Relaxed structures: P63/mmc Cr2AlC(10-10) on Fm-3m TiC(100)

3 cells of Cr2AlC(10-10) on 12 of TiC(100), with [1-210] along [010]; the film is strained by +3.0% and +2.1% in the plane and −1.1% along its normal. The learned potential PET-MAD placed the film on the substrate, for up to three pairs of terminations. DFT then relaxed up to 6 Å on each side of the interface, with the rest of the substrate held and the rest of the film rigid, and the same atoms of each slab alone.

The interface (30 Al, 102 C, 60 Cr and 72 Ti atoms), relaxed in r2SCAN+rVV10:
264
Lattice="-6.1178 6.1178 0 -9.1767 -9.1767 0 0 0 38.4" pbc="T T F"
C -9.178 -6.118 6.919
C -6.119 -6.118 6.919
C -12.236 -3.059 6.919
C -9.178 -3.059 6.919
C -6.119 -3.059 6.919
C -3.06 -3.059 6.919
C -9.178 0 6.919
C -6.119 0 6.919
C -3.06 0 6.919
C -0.001 0 6.919
C -6.119 3.059 6.919
C -3.06 3.059 6.919
Ti -7.649 -7.647 7.02
Ti -10.708 -4.588 7.02
Ti -7.649 -4.588 7.02
Ti -4.59 -4.588 7.02
Ti -10.708 -1.529 7.02
Ti -7.649 -1.529 7.02
Ti -4.59 -1.529 7.02
Ti -1.531 -1.529 7.02
Ti -7.649 1.53 7.02
Ti -4.59 1.53 7.02
Ti -1.531 1.53 7.02
Ti -4.59 4.589 7.02
C -7.649 -7.648 9.093
Ti -9.178 -6.116 9.109
Ti -6.119 -6.116 9.109
C -10.708 -4.589 9.093
C -7.649 -4.589 9.093
C -4.59 -4.589 9.093
Ti -12.237 -3.057 9.109
Ti -9.178 -3.057 9.109
Ti -6.119 -3.057 9.109
Ti -3.06 -3.057 9.109
C -10.708 -1.53 9.093
C -7.649 -1.53 9.093
C -4.59 -1.53 9.093
C -1.531 -1.53 9.093
Ti -9.178 0.002 9.109
Ti -6.119 0.002 9.109
Ti -3.06 0.002 9.109
Ti -0.001 0.002 9.109
C -7.649 1.529 9.093
C -4.59 1.529 9.093
C -1.531 1.529 9.093
Ti -6.119 3.061 9.109
Ti -3.06 3.061 9.109
C -4.59 4.588 9.093
C -9.177 -6.119 11.246
C -6.118 -6.119 11.246
C -12.236 -3.06 11.246
C -9.177 -3.06 11.246
C -6.118 -3.06 11.246
C -3.059 -3.06 11.246
C -9.177 -0.001 11.246
C -6.118 -0.001 11.246
C -3.059 -0.001 11.246
C 0 -0.001 11.246
C -6.118 3.058 11.246
C -3.059 3.058 11.246
Ti -7.648 -7.645 11.254
Ti -10.707 -4.586 11.254
Ti -7.648 -4.586 11.254
Ti -4.589 -4.586 11.254
Ti -10.707 -1.527 11.254
Ti -7.648 -1.527 11.254
Ti -4.589 -1.527 11.254
Ti -1.53 -1.527 11.254
Ti -7.648 1.532 11.254
Ti -4.589 1.532 11.254
Ti -1.53 1.532 11.254
Ti -4.589 4.591 11.254
C -7.645 -7.644 13.42
Ti -9.171 -6.11 13.389
C -10.701 -4.583 13.416
C -7.642 -4.582 13.417
C -4.585 -4.583 13.425
Ti -12.23 -3.055 13.392
Ti -9.168 -3.055 13.406
Ti -6.116 -3.056 13.412
Ti -3.063 -3.058 13.408
C -10.701 -1.525 13.423
C -7.645 -1.527 13.426
C -4.59 -1.527 13.424
C -1.535 -1.527 13.429
Ti -12.226 0.009 13.403
Ti -9.172 0.002 13.409
Ti -6.119 0.002 13.413
Ti -3.07 -0.001 13.403
Ti -0.004 0 13.387
C -7.65 1.532 13.423
C -4.595 1.528 13.417
C -1.535 1.529 13.419
Ti -6.127 3.054 13.404
Ti -3.066 3.057 13.386
C -4.592 4.59 13.419
C -12.24 -6.109 15.538
C -9.173 -6.124 15.541
Ti -10.686 -4.56 15.522
C -12.231 -3.052 15.547
Ti -13.736 -1.515 15.508
Ti -10.693 -1.516 15.543
Ti -1.544 -1.53 15.527
Ti -4.613 1.526 15.546
Ti -1.545 1.509 15.51
Ti -4.621 4.584 15.511
Ti -7.62 -4.581 15.552
Ti -4.575 -4.576 15.554
C -9.163 -3.053 15.601
C -6.112 -3.057 15.611
C -3.053 -3.043 15.616
Ti -7.641 -1.527 15.563
Ti -4.593 -1.527 15.566
C -12.222 0.004 15.583
C -9.174 -0.002 15.605
C -6.122 0.004 15.611
C -3.064 0 15.601
C -0.006 0.003 15.55
Ti -7.655 1.532 15.562
C -6.134 3.067 15.593
Ti -12.243 -6.093 17.515
Ti -9.174 -6.106 17.535
Ti -12.19 -3.033 17.571
Ti -0.019 -0.015 17.567
Ti -3.08 -3.07 17.71
Ti -9.097 -3.039 17.695
Ti -6.075 -3.043 17.709
Ti -9.158 0.016 17.688
Ti -6.16 -0.02 17.707
Ti -3.153 -0.015 17.698
Ti -12.132 0.054 17.675
Ti -6.195 3.002 17.695
C -7.613 -4.632 17.798
C -7.632 -1.517 17.782
C -4.611 -1.537 17.77
C -7.677 1.519 17.761
C -10.665 1.561 17.756
C -4.6 1.573 17.794
C -10.69 -7.639 17.934
C -10.703 -4.571 17.853
C -13.705 -1.534 17.937
C -10.721 -1.518 17.863
C -4.642 4.608 17.901
C -1.508 -1.458 18.035
Al -10.711 -6.318 19.639
Cr -7.881 -5.359 19.619
Al -12.811 -4.482 19.649
Cr -4.266 2.056 19.642
Al -8.501 -7.92 19.688
Cr -12.09 -1.643 19.779
Cr -1.778 0.294 19.81
Cr -6.127 4.508 19.798
Cr -10.354 -3.778 19.876
C -6.158 -5.844 20.335
C -3.783 0.445 20.409
C -5.949 2.561 20.355
C -8.384 -3.813 20.466
C -10.401 -1.926 20.573
C -1.749 -1.473 20.606
Cr -6.613 -4.232 21.395
Cr -8.704 -2.196 21.372
Cr -3.458 -1.152 21.372
Cr -10.709 -0.169 21.385
Cr -5.543 0.881 21.385
Cr -7.544 2.93 21.381
Al -13.737 -3.198 21.648
Al -9.713 -7.325 21.793
Al -11.62 -5.205 21.763
Al -4.023 -3.712 21.944
Al -6.078 -1.675 21.927
Al -8.119 0.359 21.942
Cr -7.111 -6.735 22.042
Cr -3.03 1.355 22.114
Cr -5.036 3.393 22.078
Cr -9.126 -4.7 22.162
Cr -11.185 -2.669 22.23
Cr -0.97 -0.688 22.232
C -7.351 -4.975 22.946
C -4.801 1.626 22.938
C -9.375 -2.927 22.973
C -11.444 -0.883 22.952
C -2.777 -0.418 22.961
C -6.829 3.644 22.959
Cr -5.58 -5.243 23.767
Cr -7.603 -3.193 23.786
Cr -2.514 -2.203 23.802
Cr -9.642 -1.147 23.798
Cr -4.542 -0.15 23.774
Cr -6.573 1.889 23.769
Al -8.601 -8.322 23.942
Al -12.728 -4.21 23.935
Al -10.67 -6.256 23.977
Al -5.057 -2.692 24.465
Al -7.092 -0.655 24.469
Al -9.135 1.385 24.472
Cr -8.113 -5.742 24.564
Cr -10.152 -3.703 24.57
Cr -12.188 -1.657 24.573
Cr -2.003 0.353 24.566
Cr -4.044 2.391 24.56
Cr -6.083 4.423 24.573
C -6.332 -6.008 25.389
C -8.371 -3.969 25.389
C -10.411 -1.93 25.389
C -1.743 -1.421 25.39
C -3.783 0.618 25.39
C -5.822 2.658 25.39
Al -9.645 -7.282 26.242
Al -11.684 -5.242 26.242
Cr -6.59 -4.222 26.162
Al -13.723 -3.203 26.242
Cr -8.629 -2.183 26.162
Cr -3.521 -1.166 26.165
Cr -10.668 -0.143 26.162
Cr -5.56 0.873 26.165
Cr -7.599 2.912 26.165
Al -4.037 -3.713 26.914
Al -6.077 -1.674 26.914
Al -8.116 0.365 26.914
Cr -7.111 -6.792 26.978
Cr -9.15 -4.752 26.978
Cr -11.189 -2.713 26.978
Cr -0.961 -0.636 26.98
Cr -3.001 1.404 26.98
Cr -5.04 3.443 26.98
C -7.372 -5.011 27.779
C -9.411 -2.972 27.779
C -11.45 -0.933 27.779
C -2.743 -0.379 27.78
C -4.782 1.66 27.78
C -6.821 3.699 27.78
Cr -5.566 -5.244 28.567
Cr -7.606 -3.205 28.567
Cr -2.504 -2.182 28.569
Cr -9.645 -1.166 28.567
Cr -4.544 -0.142 28.569
Cr -6.583 1.897 28.569
Al -8.621 -8.303 28.785
Al -10.661 -6.263 28.785
Al -12.7 -4.224 28.785
Al -5.055 -2.691 29.263
Al -7.094 -0.652 29.263
Al -9.134 1.387 29.263
Cr -8.047 -5.692 29.378
Cr -10.086 -3.653 29.378
Cr -12.126 -1.613 29.378
Cr -2.059 0.304 29.379
Cr -4.098 2.343 29.379
Cr -6.137 4.382 29.379
C -6.355 -6.036 30.3
C -8.395 -3.997 30.3
C -10.434 -1.958 30.3
C -1.711 -1.389 30.298
C -3.75 0.65 30.298
C -5.79 2.69 30.298
Cr -6.523 -4.163 30.723
Cr -8.562 -2.124 30.723
Cr -3.583 -1.225 30.717
Cr -10.601 -0.085 30.723
Cr -5.623 0.815 30.717
Cr -7.662 2.854 30.717
Al -4.033 -3.711 31.582
Al -6.072 -1.672 31.582
Al -8.112 0.368 31.582

The strained slab of P63/mmc Cr2AlC(10-10) alone (30 Al, 30 C and 60 Cr atoms), relaxed in r2SCAN+rVV10:
120
Lattice="-6.1178 6.1178 0 -9.1767 -9.1767 0 0 0 25.6" pbc="T T F"
Al -8.607 -8.274 6.52
Al -10.646 -6.234 6.52
Al -12.685 -4.195 6.52
Cr -8.194 -5.822 7.434
Cr -10.234 -3.783 7.434
Cr -12.273 -1.744 7.434
Cr -1.882 0.491 7.434
Cr -3.921 2.53 7.434
Cr -5.96 4.569 7.434
C -6.322 -5.989 7.849
C -8.361 -3.949 7.849
C -10.4 -1.91 7.849
C -1.715 -1.382 7.85
C -3.754 0.657 7.85
C -5.793 2.697 7.85
Cr -6.652 -4.279 8.756
Cr -8.691 -2.24 8.756
Cr -3.424 -1.052 8.757
Cr -10.73 -0.201 8.756
Cr -5.463 0.987 8.757
Cr -7.502 3.026 8.757
Al -9.627 -7.254 8.959
Al -11.666 -5.215 8.959
Al -13.705 -3.175 8.959
Al -4.018 -3.685 9.321
Al -6.058 -1.646 9.321
Al -8.097 0.393 9.321
Cr -7.083 -6.75 9.622
Cr -9.122 -4.71 9.622
Cr -11.162 -2.671 9.622
Cr -0.954 -0.621 9.623
Cr -2.993 1.418 9.623
Cr -5.033 3.457 9.623
C -7.31 -4.937 10.385
C -9.349 -2.898 10.385
C -11.389 -0.858 10.385
C -2.767 -0.395 10.385
C -4.806 1.644 10.385
C -6.846 3.684 10.385
Cr -5.539 -5.204 11.2
Cr -7.578 -3.165 11.2
Cr -2.499 -2.167 11.201
Cr -9.617 -1.126 11.2
Cr -4.538 -0.128 11.201
Cr -6.577 1.912 11.201
Al -8.608 -8.274 11.289
Al -10.647 -6.235 11.289
Al -12.686 -4.195 11.289
Al -5.038 -2.666 11.885
Al -7.078 -0.626 11.885
Al -9.117 1.413 11.885
Cr -8.095 -5.722 11.999
Cr -10.134 -3.683 11.999
Cr -12.173 -1.644 11.999
Cr -1.982 0.39 12.001
Cr -4.022 2.43 12.001
Cr -6.061 4.469 12.001
C -6.314 -5.979 12.801
C -8.353 -3.94 12.801
C -10.392 -1.901 12.801
C -1.725 -1.392 12.802
C -3.765 0.647 12.802
C -5.804 2.686 12.802
Cr -6.572 -4.193 13.574
Cr -8.611 -2.154 13.574
Cr -3.503 -1.138 13.577
Cr -10.65 -0.115 13.574
Cr -5.542 0.901 13.577
Cr -7.581 2.941 13.577
Al -9.627 -7.253 13.654
Al -11.666 -5.214 13.654
Al -13.705 -3.175 13.654
Al -4.019 -3.685 14.326
Al -6.059 -1.646 14.326
Al -8.098 0.394 14.326
Cr -7.092 -6.763 14.39
Cr -9.132 -4.724 14.39
Cr -11.171 -2.685 14.39
Cr -0.943 -0.607 14.392
Cr -2.982 1.432 14.392
Cr -5.022 3.471 14.392
C -7.354 -4.983 15.191
C -9.393 -2.944 15.191
C -11.432 -0.904 15.191
C -2.725 -0.351 15.192
C -4.764 1.688 15.192
C -6.803 3.728 15.192
Cr -5.548 -5.216 15.979
Cr -7.588 -3.176 15.979
Cr -2.486 -2.153 15.981
Cr -9.627 -1.137 15.979
Cr -4.526 -0.114 15.981
Cr -6.565 1.925 15.981
Al -8.603 -8.274 16.197
Al -10.643 -6.235 16.197
Al -12.682 -4.195 16.197
Al -5.037 -2.663 16.675
Al -7.076 -0.624 16.675
Al -9.116 1.416 16.675
Cr -8.029 -5.663 16.79
Cr -10.068 -3.624 16.79
Cr -12.108 -1.585 16.79
Cr -2.041 0.332 16.791
Cr -4.08 2.372 16.791
Cr -6.119 4.411 16.791
C -6.337 -6.008 17.712
C -8.376 -3.969 17.712
C -10.416 -1.929 17.712
C -1.693 -1.361 17.71
C -3.732 0.679 17.71
C -5.771 2.718 17.71
Cr -6.505 -4.135 18.135
Cr -8.544 -2.096 18.135
Cr -3.565 -1.196 18.129
Cr -10.583 -0.056 18.135
Cr -5.604 0.843 18.129
Cr -7.644 2.882 18.129
Al -4.015 -3.683 18.994
Al -6.054 -1.643 18.994
Al -8.094 0.396 18.994
